Relaxed structures from a DFT study of these cases:
- an O vacancy with added S near the interface of amorphous HfO2 on amorphous InGa3Zn2O8
- an O vacancy near the interface of amorphous HfO2 on amorphous InGa3Zn2O8

They can include metastable forms and reference structures, such as a clean host or a free molecule. Learned potentials proposed many of the starting structures, and made any amorphous part.

A periodic cell (Ga30Hf40In10O159SZn20, charge +3, net moment 1 μB), relaxed in r2SCAN:
260
Lattice="11 0 0 0 11 0 0 0 25.96" pbc="T T T"
O 6.33 8.405 0.05
Ga 0.865 4.834 0.214
O 0.602 1.313 0.375
Ga 1.819 9.34 0.558
O 4.528 5.74 0.748
O 4.3 10.986 0.662
O 0.484 8.088 0.873
O 3.459 8.452 0.909
Zn 4.748 1.898 0.974
O 10.271 5.836 0.975
In 9.731 2.419 1.095
O 7.647 9.974 1.321
Zn 7.235 0.865 1.724
O 1.846 5.508 1.684
O 7.196 5.856 1.702
Zn 7.088 7.92 1.786
In 9.845 9.79 1.81
O 1.09 10.374 1.942
Ga 1.415 1.3 2.118
O 6.221 2.607 2.148
Zn 5.724 4.566 2.094
Ga 4.516 9.77 2.087
O 3.165 2.034 2.175
Ga 0.543 6.768 2.29
O 8.975 7.828 2.31
O 9.308 0.806 2.446
O 0.588 3.034 2.38
Ga 8.915 5.574 2.524
In 3.493 6.763 2.47
O 8.882 3.693 2.551
Zn 2.654 3.844 2.711
O 5.26 8.081 2.846
O 5.809 0.068 2.981
O 1.746 7.86 3.158
O 4.266 4.9 3.386
O 3.392 10.164 3.494
O 10.595 5.803 3.564
Zn 4.071 1.019 3.696
Zn 7.565 2.837 3.653
Ga 1.545 9.668 3.732
Ga 0.196 4.074 3.894
O 10.335 9.622 3.965
O 1.189 0.757 4.052
O 8.174 6.058 4.253
In 10.104 0.787 4.486
In 9.063 7.953 4.482
Ga 6.767 10.653 4.483
O 1.924 4.283 4.567
Ga 5.457 7.887 4.707
O 7.112 8.889 4.697
O 8.039 0.994 4.915
O 3.493 6.914 4.878
O 10.264 2.964 5.024
O 6.623 3.55 5.117
Ga 3.494 5.065 5.173
O 3.701 1.959 5.268
Ga 7.228 5.197 5.524
O 1.661 9.347 5.597
O 5.895 6.425 5.696
O 5.91 0.255 5.995
In 1.918 1.223 6.008
Ga 2.784 8.038 6.134
Zn 5.071 2.897 6.165
O 4.602 8.706 6.347
O 9.765 7.905 6.434
O 10.823 0.325 6.527
Zn 0.034 9.324 6.65
Ga 7.505 1.142 6.756
Ga 10.476 3.395 6.794
O 4.087 4.519 6.848
Ga 4.757 10.398 7.105
O 7.97 5.213 7.236
O 1.07 2.622 7.325
O 10.572 5.139 7.3
O 3.057 0.036 7.408
Zn 5.691 7.236 7.388
O 9.107 2.306 7.545
O 6.33 2.337 7.576
Ga 9.164 6.617 7.594
O 2.065 7.447 7.72
O 8.333 10.779 7.785
Ga 9.977 0.62 8.204
O 7.426 7.663 8.206
Zn 0.976 5.884 8.266
In 7.736 3.632 8.618
O 0.4 9.862 8.639
O 5.774 10.445 8.644
Ga 4.241 4.679 8.769
Ga 7.478 9.429 8.819
O 4.581 6.659 8.858
Ga 2.212 10.341 8.896
Zn 1.806 2.643 9.011
O 3.832 2.857 9.146
Zn 5.499 1.566 9.162
O 10.236 6.92 9.185
Ga 2.89 7.393 9.456
O 6.061 4.629 9.574
O 2.42 5.467 9.605
O 3.485 9.187 9.58
O 2.004 0.768 9.996
O 9.978 1.04 10.048
Ga 10.737 8.704 9.974
O 7.221 2.023 10.052
O 8.967 9.373 10.091
In 6.336 6.663 10.16
O 8.966 4.128 10.34
O 6.453 8.84 10.461
Ga 9.601 5.853 10.626
O 1.354 7.864 10.576
Ga 4.921 9.931 10.574
O 4.917 0.761 10.796
O 1.282 3.147 10.786
Ga 8.356 0.874 10.968
O 8.197 6.884 11.11
Zn 0.553 0.444 11.178
In 3.355 2.069 11.187
Zn 7.306 3.433 11.441
Ga 1.932 4.841 11.443
Ga 7.997 8.803 11.639
O 3.694 4.096 11.696
O 10.993 5.283 11.664
O 4.94 6.866 11.776
O 0.064 9.618 11.829
In 10.352 3.097 11.969
O 7.726 10.651 12.186
O 4.599 9.569 12.377
O 8.379 2.059 12.457
Ga 1.12 8.062 12.46
Ga 4.79 5.23 12.55
O 2.097 6.352 12.785
O 2.942 1.073 12.942
O 0.111 1.307 12.888
S 6.969 4.941 13.013
Zn 5.674 8.158 13.116
O 1.384 3.79 13.323
O 7.578 8.216 13.333
O 10.577 7.412 13.37
Zn 10.324 10.417 13.432
Zn 3.376 10.282 13.592
O 9.787 4.07 13.799
Hf 0.214 5.508 13.832
O 2.136 8.665 13.982
Hf 7.408 0.821 14.051
Hf 1.72 2.057 14.132
O 4.222 5.258 14.33
Zn 8.98 7.55 14.538
Hf 3.126 6.96 14.673
O 8.838 10.642 14.705
O 5.687 1.935 14.791
O 4.921 7.915 14.888
O 0.306 10.532 15.094
O 6.137 10.496 15.216
O 8.517 2.071 15.291
O 1.592 5.741 15.324
Hf 5.1 3.765 15.355
O 6.997 4.648 15.413
O 3.034 10.808 15.438
O 3.145 2.843 15.53
O 9.95 5.907 15.534
Hf 8.938 4.058 15.698
O 0.63 1.937 15.833
Hf 9.943 0.784 16.082
O 7.986 7.836 16.166
Hf 1.512 9.43 16.186
Hf 4.719 0.568 16.263
Hf 6.173 8.732 16.367
O 2.705 7.717 16.561
O 10.922 8.053 16.759
O 10.872 4.029 16.959
Hf 0.527 6.113 17.018
Hf 1.821 2.955 17.219
O 5.231 4.06 17.27
O 4.747 9.8 17.485
O 9.987 10.374 17.545
O 8.325 4.343 17.622
O 5.448 7.208 17.593
O 6.004 1.211 17.691
Hf 9.076 8.49 17.813
O 3.469 1.793 17.896
O 9.518 1.849 17.852
O 2.073 10.091 17.924
O 2.077 4.835 17.978
Hf 6.753 5.617 18.002
O 7.348 9.618 17.972
Hf 3.622 8.088 18.421
O 1.007 1.761 18.658
O 8.145 6.859 18.764
Hf 5.228 2.775 18.907
Hf 9.994 3.658 18.855
O 10.681 5.76 18.87
O 1.654 7.547 19.032
Hf 10.142 0.482 19.244
Hf 6.531 0.008 19.326
Hf 2.671 0.473 19.362
O 6.088 4.714 19.591
O 3.814 6.407 19.643
O 10.093 8.398 19.592
O 6.938 2.089 19.862
Hf 1.762 5.644 19.905
O 4.65 0.93 20.015
O 3.42 9.434 20.028
O 8.438 10.811 20.144
O 8.78 4.528 20.198
O 0.785 10.753 20.215
O 0.679 3.93 20.289
O 9.83 2.118 20.465
O 4.125 3.431 20.476
Hf 9.44 6.472 20.469
Hf 0.891 8.752 20.552
O 6.194 9.782 20.975
O 2.344 1.603 21.151
Hf 4.696 5.321 21.235
Hf 7.605 3.295 21.331
O 0.384 6.765 21.29
O 8.068 7.679 21.363
Hf 0.543 2.339 21.521
O 2.631 5.586 21.747
Hf 8.151 9.623 21.837
Hf 4.396 9.052 21.857
O 5.295 7.184 22.012
O 10.291 9.445 21.983
Hf 4.169 2.014 22.055
O 6.599 4.896 22.074
O 2.301 8.43 22.108
O 9.11 5.645 22.444
O 6.191 2.159 22.527
O 4.202 10.959 22.528
O 4.203 3.985 22.94
O 8.67 2.813 22.981
Hf 7.237 6.661 22.957
O 0.452 3.492 23.136
Hf 1.635 6.766 23.085
O 0.425 0.944 23.23
O 7.217 8.706 23.52
O 8.693 10.773 23.508
Hf 10.7 10.159 23.781
Hf 9.637 4.384 23.912
O 3.157 1.71 24.039
O 0.351 8.201 24.003
O 4.302 8.918 24.024
Hf 7.072 2.192 24.406
O 3.113 6.377 24.424
O 0.319 5.788 24.536
O 5.805 5.979 24.493
Hf 3.908 10.85 24.561
O 6.055 0.309 24.662
Hf 1.249 2.183 24.665
O 8.509 6.503 24.719
Hf 4.124 4.487 24.827
O 1.906 10.275 24.952
O 8.045 3.869 25.144
Hf 7.504 9.985 25.117
O 5.414 3.005 25.412
Hf 10.192 7.344 25.412
Hf 4.641 7.458 25.361
O 10.673 3.49 25.545
O 2.325 3.814 25.495
O 9.593 9.414 25.533
Zn 7.201 5.445 25.809
O 8.155 1.21 25.925

A periodic cell (Ga30Hf40In10O159SZn20, charge +3, net moment 1 μB), relaxed in r2SCAN:
260
Lattice="11 0 0 0 11 0 0 0 25.96" pbc="T T T"
O 6.319 8.364 0.003
Ga 0.854 4.837 0.207
O 0.593 1.288 0.372
Ga 1.82 9.327 0.556
O 4.512 5.729 0.715
O 0.624 7.951 0.747
O 4.303 10.974 0.656
O 10.247 5.814 0.937
O 3.474 8.455 0.909
Zn 4.762 1.882 0.99
In 9.7 2.429 1.084
O 7.676 9.95 1.347
Zn 7.259 0.846 1.739
O 1.824 5.495 1.687
O 7.194 5.877 1.695
Zn 7.095 7.971 1.803
In 9.77 9.839 1.855
O 1.008 10.325 1.928
Ga 1.384 1.275 2.119
O 6.212 2.618 2.141
Zn 5.728 4.575 2.087
Ga 4.514 9.768 2.101
O 3.141 2.007 2.16
Ga 0.499 6.772 2.267
O 9.086 7.799 2.321
O 0.575 3.016 2.35
In 3.456 6.774 2.448
O 9.319 0.867 2.484
Ga 8.898 5.593 2.525
O 8.891 3.714 2.559
Zn 2.631 3.828 2.666
O 5.242 8.072 2.85
O 5.771 0.055 3.014
O 1.692 7.855 3.158
O 4.237 4.91 3.347
O 3.337 10.158 3.467
Zn 7.555 2.844 3.625
O 10.583 5.788 3.55
Zn 4.048 1.008 3.685
Ga 1.501 9.658 3.733
Ga 0.164 4.059 3.847
O 1.179 0.747 4.049
O 10.31 9.658 4.024
O 8.172 6.07 4.275
In 10.098 0.816 4.511
O 1.895 4.258 4.53
In 9.077 7.955 4.484
Ga 6.76 10.655 4.494
Ga 5.467 7.87 4.696
O 7.113 8.884 4.695
O 8.037 0.989 4.945
O 3.481 6.922 4.859
O 10.258 2.971 5.021
O 6.614 3.566 5.09
Ga 3.446 5.066 5.105
O 3.715 1.944 5.268
Ga 7.228 5.193 5.534
O 1.645 9.345 5.608
O 5.886 6.415 5.702
O 5.925 0.246 6.029
In 1.938 1.206 6.003
Zn 5.087 2.895 6.145
Ga 2.794 8.053 6.117
O 4.614 8.687 6.361
O 9.747 7.92 6.462
O 10.86 0.361 6.578
Zn 0.009 9.359 6.655
Ga 7.506 1.135 6.775
Ga 10.531 3.409 6.772
O 4.027 4.52 6.779
Ga 4.786 10.374 7.134
O 1.153 2.692 7.277
O 7.915 5.237 7.289
O 10.545 5.152 7.297
O 3.086 0.02 7.413
Zn 5.698 7.229 7.386
O 9.18 2.33 7.564
O 6.373 2.392 7.563
Ga 9.148 6.623 7.606
O 2.148 7.432 7.732
O 8.368 10.793 7.812
Zn 0.931 5.979 8.229
Ga 9.989 0.659 8.252
O 7.404 7.666 8.27
In 7.832 3.614 8.641
Ga 3.967 4.708 8.639
O 0.453 9.827 8.647
O 5.808 10.407 8.661
O 4.642 6.514 8.873
Ga 7.508 9.453 8.864
Ga 2.252 10.323 8.899
Zn 1.799 2.587 8.992
Zn 5.56 1.572 9.144
O 3.841 2.938 9.136
O 10.261 6.914 9.189
Ga 2.938 7.404 9.479
O 2.394 5.498 9.589
O 3.546 9.178 9.604
O 2.012 0.776 9.962
O 7.36 1.935 9.961
O 6.383 4.57 9.977
Ga 10.788 8.711 9.994
O 10.044 1.053 10.111
In 6.412 6.692 10.147
O 9.018 9.32 10.095
O 9.115 4.072 10.407
O 6.53 8.9 10.547
Ga 9.659 5.843 10.633
O 1.403 7.859 10.605
Ga 4.961 9.978 10.64
O 4.94 0.818 10.781
O 1.352 3.173 10.767
Ga 8.409 0.916 11.049
Zn 0.632 0.422 11.244
In 3.377 2.077 11.165
O 8.251 6.832 11.169
Zn 7.215 3.446 11.341
Ga 1.989 4.861 11.428
O 0.092 5.336 11.66
O 5.016 6.865 11.748
Ga 8.087 8.749 11.682
O 3.718 4.082 11.763
In 10.449 3.16 11.885
O 0.107 9.62 11.86
O 8.161 10.612 12.321
O 4.671 9.616 12.424
O 7.888 2.099 12.53
Ga 4.852 5.254 12.508
Ga 1.139 8.087 12.486
O 2.687 0.972 12.781
O 2.154 6.345 12.82
O 10.887 1.341 12.863
Zn 5.694 8.183 13.141
S 7.1 5.027 13.166
O 1.316 3.683 13.348
O 10.624 7.407 13.39
O 7.614 8.173 13.373
Zn 10.08 10.426 13.374
Zn 3.39 10.308 13.549
O 9.743 4.113 13.732
Hf 0.256 5.491 13.817
O 2.152 8.67 14.025
Hf 7.328 0.849 14.144
Hf 1.56 1.892 14.122
O 4.309 5.272 14.301
O 6.961 4.332 14.582
Zn 9.012 7.543 14.578
Hf 3.133 6.947 14.684
O 5.576 1.886 14.839
O 4.917 7.878 14.913
O 8.717 10.623 14.878
O 0.247 10.62 15.002
O 6.037 10.47 15.216
O 8.466 2.078 15.326
O 1.622 5.681 15.345
O 2.919 10.969 15.342
Hf 4.871 3.673 15.354
O 3.017 2.862 15.461
O 10.01 5.923 15.505
Hf 9.115 4.005 15.71
O 0.508 1.988 15.862
Hf 9.864 0.769 16.125
Hf 1.468 9.488 16.1
O 7.957 7.811 16.204
Hf 4.64 0.505 16.316
Hf 6.16 8.739 16.347
O 2.593 7.712 16.559
O 10.876 8.124 16.718
O 10.805 4.075 16.98
Hf 0.557 6.216 17.006
O 7.902 4.639 17.059
Hf 1.787 2.979 17.191
O 5.194 4.087 17.197
O 4.65 9.767 17.416
O 5.367 7.254 17.592
O 9.951 10.411 17.603
O 5.95 1.206 17.7
Hf 9.027 8.532 17.831
O 2.032 10.186 17.831
O 3.414 1.809 17.861
O 9.458 1.934 17.897
O 2.038 4.823 17.994
O 7.292 9.649 17.981
Hf 6.652 5.748 18.087
Hf 3.549 8.12 18.416
O 0.933 1.897 18.687
O 8.101 6.916 18.808
Hf 5.215 2.806 18.902
O 10.701 5.762 18.851
Hf 10.208 3.639 18.963
O 1.597 7.581 19.011
Hf 10.083 0.537 19.285
Hf 6.52 0.056 19.376
Hf 2.646 0.489 19.362
O 5.987 4.715 19.59
O 3.766 6.444 19.64
O 10.057 8.379 19.584
O 6.922 2.126 19.864
O 8.688 4.488 19.905
Hf 1.754 5.692 19.916
O 4.633 0.943 19.993
O 3.39 9.485 19.989
O 0.754 10.771 20.158
O 8.422 10.838 20.182
O 0.682 3.965 20.381
Hf 9.416 6.425 20.428
O 4.076 3.417 20.464
O 9.833 2.156 20.55
Hf 0.817 8.771 20.585
O 6.19 9.776 20.979
O 2.341 1.58 21.151
Hf 4.661 5.297 21.251
O 0.349 6.765 21.282
Hf 7.667 3.323 21.351
O 8.137 7.654 21.41
Hf 0.561 2.308 21.607
O 2.61 5.588 21.745
Hf 4.37 9.047 21.858
Hf 8.137 9.608 21.886
O 6.567 4.878 22.04
O 5.292 7.177 21.983
O 10.297 9.481 21.97
Hf 4.188 2.016 22.067
O 2.287 8.424 22.067
O 9.049 5.411 22.27
O 6.213 2.166 22.491
O 4.204 10.955 22.513
O 4.196 3.982 22.933
Hf 7.211 6.633 22.936
O 8.673 2.776 23.018
Hf 1.631 6.758 23.101
O 0.432 0.935 23.244
O 0.487 3.486 23.168
O 7.228 8.674 23.529
O 8.702 10.737 23.534
Hf 10.698 10.152 23.811
Hf 9.613 4.388 23.936
O 3.164 1.698 24.03
O 0.32 8.19 23.957
O 4.277 8.906 23.994
Hf 7.085 2.173 24.421
O 3.114 6.363 24.394
O 0.311 5.776 24.504
O 5.813 5.965 24.472
O 6.057 0.283 24.649
O 8.575 6.392 24.586
Hf 3.919 10.84 24.562
Hf 1.264 2.178 24.698
Hf 4.13 4.481 24.842
O 1.903 10.266 24.947
O 8.031 3.865 25.159
Hf 7.497 9.967 25.186
O 5.404 2.986 25.401
Hf 10.193 7.344 25.405
Hf 4.653 7.459 25.363
O 10.673 3.475 25.536
O 2.327 3.809 25.508
O 9.614 9.38 25.547
Zn 7.212 5.467 25.805
O 8.176 1.211 25.89

A periodic cell (Ga30Hf40In10O159SZn20, charge +3, net moment 1 μB), relaxed in r2SCAN:
260
Lattice="11 0 0 0 11 0 0 0 25.96" pbc="T T T"
O 6.314 8.384 0.018
Ga 0.879 4.83 0.217
O 0.627 1.314 0.375
Ga 1.826 9.346 0.559
O 4.523 5.724 0.716
O 4.291 10.979 0.659
O 0.524 8.063 0.848
O 3.462 8.446 0.898
Zn 4.775 1.88 0.994
O 10.289 5.822 0.956
In 9.744 2.426 1.097
O 7.699 9.949 1.33
Zn 7.28 0.84 1.726
O 1.853 5.506 1.687
O 7.191 5.859 1.705
Zn 7.101 7.95 1.78
In 9.825 9.799 1.823
O 1.071 10.366 1.939
Ga 1.418 1.293 2.125
O 6.241 2.604 2.142
Zn 5.741 4.559 2.107
Ga 4.518 9.764 2.087
O 3.172 2.023 2.176
Ga 0.539 6.77 2.286
O 9.022 7.786 2.311
O 0.601 3.035 2.371
O 9.336 0.837 2.46
O 8.898 3.711 2.547
Ga 8.915 5.594 2.523
In 3.488 6.762 2.462
Zn 2.658 3.834 2.706
O 5.25 8.072 2.839
O 5.796 0.055 2.973
O 1.74 7.86 3.156
O 4.264 4.903 3.373
O 3.378 10.155 3.485
Zn 7.584 2.833 3.64
O 10.604 5.798 3.561
Zn 4.067 1.002 3.698
Ga 1.535 9.664 3.733
Ga 0.193 4.07 3.884
O 10.324 9.629 3.974
O 1.19 0.755 4.055
O 8.183 6.058 4.261
In 10.102 0.791 4.492
In 9.065 7.952 4.479
Ga 6.761 10.646 4.469
O 1.925 4.26 4.566
Ga 5.45 7.887 4.696
O 7.108 8.881 4.684
O 8.034 0.983 4.915
O 3.475 6.904 4.875
O 10.26 2.964 5.02
O 6.623 3.55 5.096
Ga 3.487 5.059 5.163
O 3.702 1.95 5.267
Ga 7.218 5.197 5.513
O 1.646 9.339 5.597
O 5.884 6.423 5.683
O 5.901 0.237 5.984
In 1.913 1.238 6.009
Zn 5.075 2.897 6.143
Ga 2.766 8.027 6.128
O 4.584 8.7 6.334
O 9.744 7.913 6.443
O 10.821 0.332 6.534
Zn 0.021 9.329 6.65
Ga 7.489 1.121 6.75
Ga 10.466 3.396 6.788
O 4.09 4.515 6.835
Ga 4.741 10.391 7.096
O 7.951 5.217 7.23
O 1.065 2.639 7.323
O 10.554 5.141 7.296
O 3.043 0.036 7.406
Zn 5.666 7.236 7.371
O 9.103 2.303 7.541
O 6.321 2.328 7.557
Ga 9.152 6.612 7.588
O 2.04 7.445 7.718
O 8.324 10.774 7.795
Ga 9.965 0.621 8.208
O 7.392 7.658 8.221
Zn 0.958 5.879 8.264
In 7.723 3.625 8.593
O 0.377 9.867 8.645
O 5.76 10.431 8.629
Ga 4.236 4.675 8.751
O 4.551 6.653 8.839
Ga 7.45 9.431 8.826
Ga 2.194 10.347 8.893
Zn 1.781 2.659 9.018
Zn 5.479 1.553 9.143
O 3.804 2.872 9.142
O 10.206 6.918 9.189
Ga 2.864 7.395 9.454
O 6.053 4.632 9.563
O 2.391 5.476 9.615
O 3.461 9.186 9.577
O 1.978 0.774 9.994
O 7.199 2.039 10.037
Ga 10.713 8.706 9.975
O 9.952 1.036 10.056
In 6.314 6.68 10.124
O 8.94 9.34 10.106
O 8.965 4.123 10.319
O 6.429 8.852 10.475
Ga 9.579 5.849 10.619
O 1.324 7.87 10.582
Ga 4.882 9.932 10.602
O 4.895 0.761 10.778
O 1.252 3.152 10.798
Ga 8.324 0.905 10.968
O 8.153 6.844 11.142
Zn 0.53 0.452 11.18
In 3.345 2.062 11.174
Zn 7.276 3.477 11.39
Ga 1.911 4.844 11.44
O 3.667 4.083 11.709
O 10.967 5.289 11.675
Ga 7.96 8.817 11.66
O 4.935 6.848 11.755
O 0.042 9.63 11.84
In 10.315 3.11 11.97
O 7.723 10.679 12.191
O 4.536 9.536 12.378
O 8.334 2.101 12.457
Ga 4.776 5.224 12.528
Ga 1.089 8.074 12.464
O 2.077 6.365 12.787
O 2.925 1.078 12.942
O 0.081 1.325 12.893
S 6.989 5.01 12.951
Zn 5.645 8.156 13.113
O 1.368 3.802 13.343
O 7.55 8.247 13.346
O 10.553 7.413 13.383
Zn 10.276 10.432 13.424
Zn 3.361 10.284 13.602
O 9.755 4.087 13.815
Hf 0.19 5.51 13.831
Hf 7.395 0.863 14.039
O 2.088 8.673 14.005
Hf 1.697 2.057 14.116
O 4.213 5.273 14.313
Zn 8.935 7.558 14.515
Hf 3.106 6.977 14.66
O 8.808 10.68 14.72
O 5.707 2.018 14.778
O 4.898 7.932 14.899
O 0.276 10.543 15.079
O 6.092 10.558 15.197
O 8.497 2.113 15.306
O 1.582 5.747 15.325
Hf 5.104 3.829 15.374
O 3.175 2.787 15.541
O 3.015 10.805 15.454
O 6.948 4.797 15.629
O 9.925 5.915 15.551
Hf 8.874 4.1 15.715
O 0.635 1.926 15.839
Hf 9.925 0.805 16.084
Hf 4.674 0.669 16.229
O 7.959 7.854 16.16
Hf 1.469 9.435 16.17
Hf 6.162 8.798 16.331
O 2.682 7.742 16.543
O 10.916 8.035 16.776
O 10.848 4.013 16.955
Hf 0.491 6.084 16.994
Hf 1.819 2.928 17.216
O 5.106 4.072 17.293
O 4.743 9.857 17.465
O 10.028 10.365 17.532
O 5.414 7.27 17.598
O 5.988 1.234 17.676
O 8.341 4.306 17.681
Hf 9.062 8.49 17.805
O 3.456 1.776 17.91
O 9.5 1.82 17.87
Hf 6.749 5.631 17.877
O 2.117 10.018 17.939
O 2.065 4.818 17.972
O 7.351 9.65 17.95
Hf 3.614 8.242 18.34
O 1.002 1.734 18.652
O 8.154 6.837 18.713
Hf 5.228 2.791 18.906
Hf 9.973 3.628 18.855
O 10.704 5.744 18.884
O 1.739 7.529 19.112
Hf 10.15 0.456 19.244
Hf 6.538 0.027 19.317
Hf 2.686 0.462 19.381
O 6.034 4.801 19.52
O 3.891 6.435 19.598
O 10.103 8.377 19.578
O 6.952 2.109 19.847
Hf 1.701 5.574 19.881
O 4.665 0.945 20.018
O 3.466 9.464 20.038
O 8.443 10.802 20.137
O 8.786 4.511 20.215
O 0.8 10.736 20.218
O 0.67 3.893 20.307
O 9.82 2.094 20.479
O 4.133 3.435 20.475
Hf 9.426 6.457 20.465
Hf 0.881 8.736 20.577
O 6.208 9.793 20.968
O 2.356 1.598 21.15
Hf 4.784 5.283 21.255
O 0.381 6.726 21.297
O 8.069 7.67 21.346
Hf 7.673 3.23 21.36
Hf 0.539 2.292 21.548
O 2.728 5.699 21.628
Hf 8.152 9.615 21.845
Hf 4.427 9.052 21.865
O 5.321 7.171 21.991
O 10.296 9.425 21.981
Hf 4.192 2.007 22.062
O 6.654 4.858 22.054
O 2.304 8.442 22.103
O 9.124 5.645 22.448
O 6.22 2.148 22.527
O 4.232 10.96 22.527
O 4.213 3.999 22.922
O 8.728 2.776 23.007
Hf 7.261 6.656 22.968
O 0.491 3.487 23.126
Hf 1.645 6.778 23.084
O 0.431 0.935 23.234
O 7.229 8.693 23.511
O 8.704 10.754 23.507
Hf 10.706 10.146 23.787
Hf 9.658 4.386 23.921
O 3.177 1.708 24.026
O 0.382 8.192 23.991
O 4.298 8.912 24.01
Hf 7.099 2.183 24.433
O 3.124 6.355 24.38
O 0.336 5.78 24.521
O 5.817 5.967 24.469
Hf 3.924 10.844 24.566
O 6.073 0.293 24.68
Hf 1.272 2.178 24.673
O 8.524 6.511 24.72
Hf 4.144 4.48 24.838
O 1.914 10.28 24.947
O 8.044 3.893 25.116
Hf 7.516 9.963 25.149
O 5.423 2.99 25.408
Hf 10.216 7.338 25.413
Hf 4.652 7.453 25.358
O 10.69 3.483 25.535
O 2.34 3.81 25.494
O 9.62 9.398 25.517
Zn 7.206 5.461 25.815
O 8.196 1.226 25.907
